Relaxed structures: Fm-3m HfN(100) on Pnma Mg2SiO4(100)

8 cells of HfN(100) on 3 of Mg2SiO4(100), with [001] along [001]; the film is strained by +5.0% and −1.3% in the plane and −0.3% along its normal. The learned potential PET-MAD placed the film on the substrate, for up to three pairs of terminations. DFT then relaxed up to 6 Å on each side of the interface, with the rest of the substrate held and the rest of the film rigid, and the same atoms of each slab alone.

The interface (48 Hf, 48 Mg, 48 N, 96 O and 24 Si atoms), relaxed in r2SCAN+rVV10:
264
Lattice="4.7394 0 0 0 17.8223 0 0 0 46.08" pbc="T T F"
Mg 2.177 4.458 6.736
Mg 2.177 10.399 6.736
Mg 2.177 16.34 6.736
O 1.323 0.153 6.949
O 1.323 6.093 6.949
O 1.323 12.034 6.949
O 1.326 2.82 6.952
O 1.326 8.761 6.952
O 1.326 14.702 6.952
Si 1.975 1.486 7.624
Si 1.975 7.426 7.624
Si 1.975 13.367 7.624
O 3.564 1.486 7.782
O 3.564 7.426 7.782
O 3.564 13.367 7.782
O 3.467 4.456 8.128
O 3.467 10.397 8.128
O 3.467 16.337 8.128
Mg 4.703 0.046 8.612
Mg 4.704 2.926 8.612
Mg 4.703 5.987 8.612
Mg 4.704 8.867 8.612
Mg 4.703 11.928 8.612
Mg 4.704 14.808 8.612
O 1.268 1.485 9.143
O 1.268 7.426 9.143
O 1.268 13.367 9.143
O 1.115 4.456 9.527
O 1.115 10.397 9.527
O 1.115 16.338 9.527
Si 2.723 4.456 9.632
Si 2.723 10.397 9.632
Si 2.723 16.338 9.632
O 3.43 3.16 10.317
O 3.431 5.751 10.32
O 3.43 9.101 10.317
O 3.431 11.691 10.32
O 3.43 15.041 10.317
O 3.431 17.632 10.32
Mg 2.389 1.485 10.862
Mg 2.389 7.426 10.862
Mg 2.389 13.367 10.862
Mg 0.049 4.456 11.432
Mg 0.049 10.397 11.432
Mg 0.049 16.337 11.432
O 1.063 0.187 12.039
O 1.063 2.784 12.039
O 1.063 6.128 12.039
O 1.063 8.724 12.039
O 1.063 12.068 12.039
O 1.063 14.665 12.039
Si 0.347 1.485 12.742
Si 0.347 7.426 12.742
Si 0.347 13.367 12.742
O 3.471 1.485 12.766
O 3.471 7.426 12.766
O 3.471 13.367 12.766
O 3.686 4.456 13.144
O 3.686 10.396 13.144
O 3.686 16.337 13.144
Mg 2.37 0 13.693
Mg 2.37 2.97 13.693
Mg 2.37 5.941 13.693
Mg 2.37 8.911 13.693
Mg 2.37 11.882 13.693
Mg 2.37 14.852 13.693
O 1.053 1.485 14.242
O 1.053 7.426 14.242
O 1.053 13.367 14.242
O 1.268 4.456 14.619
Si 4.392 4.456 14.644
O 1.268 10.396 14.619
Si 4.392 10.396 14.644
O 1.268 16.337 14.619
Si 4.392 16.337 14.644
O 3.677 3.157 15.347
O 3.677 5.754 15.347
O 3.677 9.098 15.347
O 3.677 11.695 15.347
O 3.677 15.039 15.347
O 3.677 17.636 15.347
Mg 4.699 1.485 15.955
Mg 4.699 7.426 15.955
Mg 4.699 13.367 15.955
Mg 2.329 4.456 16.489
Mg 2.329 10.396 16.489
Mg 2.329 16.337 16.489
O 1.307 0.187 17.096
O 1.307 2.784 17.096
O 1.307 6.128 17.096
O 1.307 8.724 17.096
O 1.307 12.068 17.096
O 1.307 14.665 17.096
Si 2.022 1.485 17.799
O 3.638 1.485 17.824
Si 2.022 7.426 17.799
O 3.638 7.426 17.824
Si 2.022 13.367 17.799
O 3.638 13.367 17.824
O 3.423 4.456 18.201
O 3.423 10.396 18.201
O 3.423 16.337 18.201
Mg 0 0 18.751
Mg 0 2.97 18.751
Mg 0 5.941 18.751
Mg 0 8.911 18.751
Mg 0 11.882 18.751
Mg 0 14.852 18.751
O 1.316 1.485 19.3
O 1.316 7.426 19.3
O 1.316 13.367 19.3
O 1.101 4.456 19.677
Si 2.717 4.456 19.702
O 1.101 10.396 19.677
Si 2.717 10.396 19.702
O 1.101 16.337 19.677
Si 2.717 16.337 19.702
O 3.432 3.157 20.405
O 3.432 5.754 20.405
O 3.432 9.098 20.405
O 3.432 11.695 20.405
O 3.432 15.039 20.405
O 3.432 17.636 20.405
Mg 2.381 1.485 21.029
Mg 2.436 7.44 20.994
Mg 2.436 13.352 20.994
Mg 0.033 4.462 21.575
Mg 0.025 10.396 21.577
Mg 0.033 16.33 21.575
O 1.077 6.15 22.103
O 1.095 8.77 22.122
O 1.095 12.023 22.122
O 1.077 14.643 22.103
O 1.041 0.204 22.199
O 1.041 2.767 22.199
Si 0.389 7.461 22.79
O 3.521 7.472 22.834
Si 0.389 13.331 22.79
O 3.52 13.32 22.834
Si 0.333 1.485 22.922
O 3.459 1.485 23.09
O 3.666 4.394 23.307
O 3.666 16.399 23.306
O 3.692 10.397 23.415
Mg 2.416 5.957 23.77
Mg 2.415 14.836 23.769
Mg 2.294 3.052 23.883
Mg 2.392 8.952 23.856
Mg 2.391 11.84 23.856
Mg 2.294 17.741 23.883
O 1.179 7.469 24.255
O 1.179 13.324 24.256
O 1.022 1.485 24.45
O 1.256 4.533 24.656
O 1.255 16.259 24.655
Si 4.405 4.581 24.79
Si 4.404 16.211 24.789
O 1.217 10.396 24.885
Si 4.346 10.396 24.953
O 3.823 6 25.274
O 3.822 14.793 25.273
O 3.707 9.013 25.586
O 3.707 11.779 25.588
O 3.733 3.362 25.697
O 3.733 17.43 25.697
Mg 4.289 1.485 25.829
Mg 0.166 7.515 25.829
Mg 0.164 13.278 25.829
N 1.028 8.13 27.814
N 1.029 12.658 27.815
N 3.644 1.483 27.929
N 1.233 3.707 28.021
Hf 3.55 3.735 28.006
N 1.233 17.081 28.021
Hf 3.55 17.054 28.006
N 3.493 5.942 28.058
Hf 3.358 8.235 28.134
Hf 1.075 10.394 28.115
N 3.417 10.394 28.108
Hf 3.358 12.553 28.133
N 3.493 14.846 28.057
Hf 1.307 1.483 28.208
Hf 1.203 5.877 28.183
Hf 1.204 14.912 28.183
N 3.581 3.704 30.202
N 3.506 8.162 30.246
N 1.029 10.394 30.228
N 3.506 12.626 30.246
N 3.581 17.084 30.202
N 1.186 1.483 30.265
Hf 3.581 1.483 30.285
Hf 1.198 3.712 30.321
N 1.115 5.942 30.255
Hf 3.497 5.928 30.311
Hf 1.124 8.166 30.278
Hf 3.415 10.394 30.329
Hf 1.124 12.622 30.278
N 1.116 14.846 30.255
Hf 3.497 14.86 30.311
Hf 1.198 17.076 30.321
Hf 1.165 1.483 32.47
N 3.534 1.483 32.542
Hf 3.521 3.713 32.474
Hf 1.158 5.933 32.476
N 1.113 8.165 32.542
Hf 3.487 8.169 32.466
Hf 1.137 10.394 32.457
N 1.113 12.623 32.542
Hf 3.487 12.619 32.466
Hf 1.157 14.855 32.476
Hf 3.521 17.075 32.474
N 1.145 3.707 32.556
N 3.537 5.945 32.557
N 3.52 10.394 32.56
N 3.536 14.844 32.556
N 1.145 17.081 32.556
N 1.145 1.483 34.742
Hf 3.515 1.483 34.742
Hf 1.145 3.711 34.742
N 3.515 3.711 34.742
N 1.145 5.939 34.742
Hf 3.515 5.939 34.742
Hf 1.145 8.166 34.742
N 3.515 8.166 34.742
N 1.145 10.394 34.742
Hf 3.515 10.394 34.742
Hf 1.145 12.622 34.742
N 3.515 12.622 34.742
N 1.145 14.85 34.742
Hf 3.515 14.85 34.742
Hf 1.145 17.078 34.742
N 3.515 17.078 34.742
Hf 1.149 1.483 36.983
N 3.517 1.482 37.008
N 1.147 3.71 37.008
Hf 3.518 3.711 36.983
Hf 1.149 5.938 36.983
N 3.517 5.938 37.008
N 1.147 8.166 37.008
Hf 3.518 8.166 36.983
Hf 1.149 10.394 36.983
N 3.517 10.394 37.008
N 1.147 12.621 37.008
Hf 3.518 12.622 36.983
Hf 1.149 14.849 36.983
N 3.517 14.849 37.008
N 1.147 17.077 37.008
Hf 3.518 17.077 36.983
Hf 3.518 1.484 39.129
Hf 1.149 3.711 39.129
Hf 3.518 5.939 39.129
Hf 1.149 8.167 39.129
Hf 3.518 10.395 39.129
Hf 1.149 12.622 39.129
Hf 3.518 14.85 39.129
Hf 1.149 17.078 39.129
N 1.148 1.483 39.317
N 3.518 3.711 39.317
N 1.148 5.939 39.317
N 3.518 8.166 39.317
N 1.148 10.394 39.317
N 3.518 12.622 39.317
N 1.148 14.85 39.317
N 3.518 17.078 39.317

The strained slab of Fm-3m HfN(100) alone (48 Hf and 48 N atoms), relaxed in r2SCAN+rVV10:
96
Lattice="4.7394 0 0 0 17.8223 0 0 0 25.6" pbc="T T F"
N 3.534 1.485 7.147
N 1.164 3.713 7.147
N 3.534 5.941 7.147
N 1.164 8.168 7.147
N 3.534 10.396 7.147
N 1.164 12.624 7.147
N 3.534 14.852 7.147
N 1.164 17.079 7.147
Hf 1.164 1.485 7.325
Hf 3.534 3.713 7.325
Hf 1.164 5.941 7.325
Hf 3.534 8.168 7.325
Hf 1.164 10.396 7.325
Hf 3.534 12.624 7.325
Hf 1.164 14.852 7.325
Hf 3.534 17.079 7.325
N 1.164 1.485 9.408
N 3.534 3.713 9.408
N 1.164 5.941 9.408
N 3.534 8.168 9.408
N 1.164 10.396 9.408
N 3.534 12.624 9.408
N 1.164 14.852 9.408
N 3.534 17.079 9.408
Hf 3.534 1.485 9.49
Hf 1.164 3.713 9.49
Hf 3.534 5.941 9.49
Hf 1.164 8.168 9.49
Hf 3.534 10.396 9.49
Hf 1.164 12.624 9.49
Hf 3.534 14.852 9.49
Hf 1.164 17.08 9.49
Hf 1.164 1.485 11.639
Hf 3.534 3.713 11.639
Hf 1.164 5.941 11.639
Hf 3.534 8.168 11.639
Hf 1.164 10.396 11.639
Hf 3.534 12.624 11.639
Hf 1.164 14.852 11.639
Hf 3.534 17.08 11.639
N 3.534 1.485 11.733
N 1.164 3.713 11.733
N 3.534 5.941 11.733
N 1.164 8.169 11.733
N 3.534 10.396 11.733
N 1.164 12.624 11.733
N 3.534 14.852 11.733
N 1.164 17.08 11.733
N 1.164 1.485 13.917
Hf 3.534 1.485 13.917
Hf 1.164 3.713 13.917
N 3.534 3.713 13.917
N 1.164 5.941 13.917
Hf 3.534 5.941 13.917
Hf 1.164 8.169 13.917
N 3.534 8.169 13.917
N 1.164 10.396 13.917
Hf 3.534 10.396 13.917
Hf 1.164 12.624 13.917
N 3.534 12.624 13.917
N 1.164 14.852 13.917
Hf 3.534 14.852 13.917
Hf 1.164 17.08 13.917
N 3.534 17.08 13.917
Hf 1.168 1.485 16.157
N 3.536 1.484 16.183
N 1.166 3.712 16.183
Hf 3.537 3.713 16.157
Hf 1.168 5.94 16.157
N 3.536 5.94 16.183
N 1.166 8.168 16.183
Hf 3.537 8.168 16.157
Hf 1.168 10.396 16.157
N 3.536 10.396 16.183
N 1.166 12.624 16.183
Hf 3.537 12.624 16.157
Hf 1.168 14.852 16.157
N 3.536 14.851 16.183
N 1.166 17.079 16.183
Hf 3.537 17.079 16.157
Hf 3.537 1.486 18.304
Hf 1.167 3.713 18.304
Hf 3.537 5.941 18.304
Hf 1.167 8.169 18.304
Hf 3.537 10.397 18.304
Hf 1.167 12.625 18.304
Hf 3.537 14.852 18.304
Hf 1.167 17.08 18.304
N 1.167 1.485 18.491
N 3.537 3.713 18.491
N 1.167 5.941 18.491
N 3.537 8.169 18.491
N 1.167 10.396 18.491
N 3.537 12.624 18.491
N 1.167 14.852 18.491
N 3.537 17.08 18.491
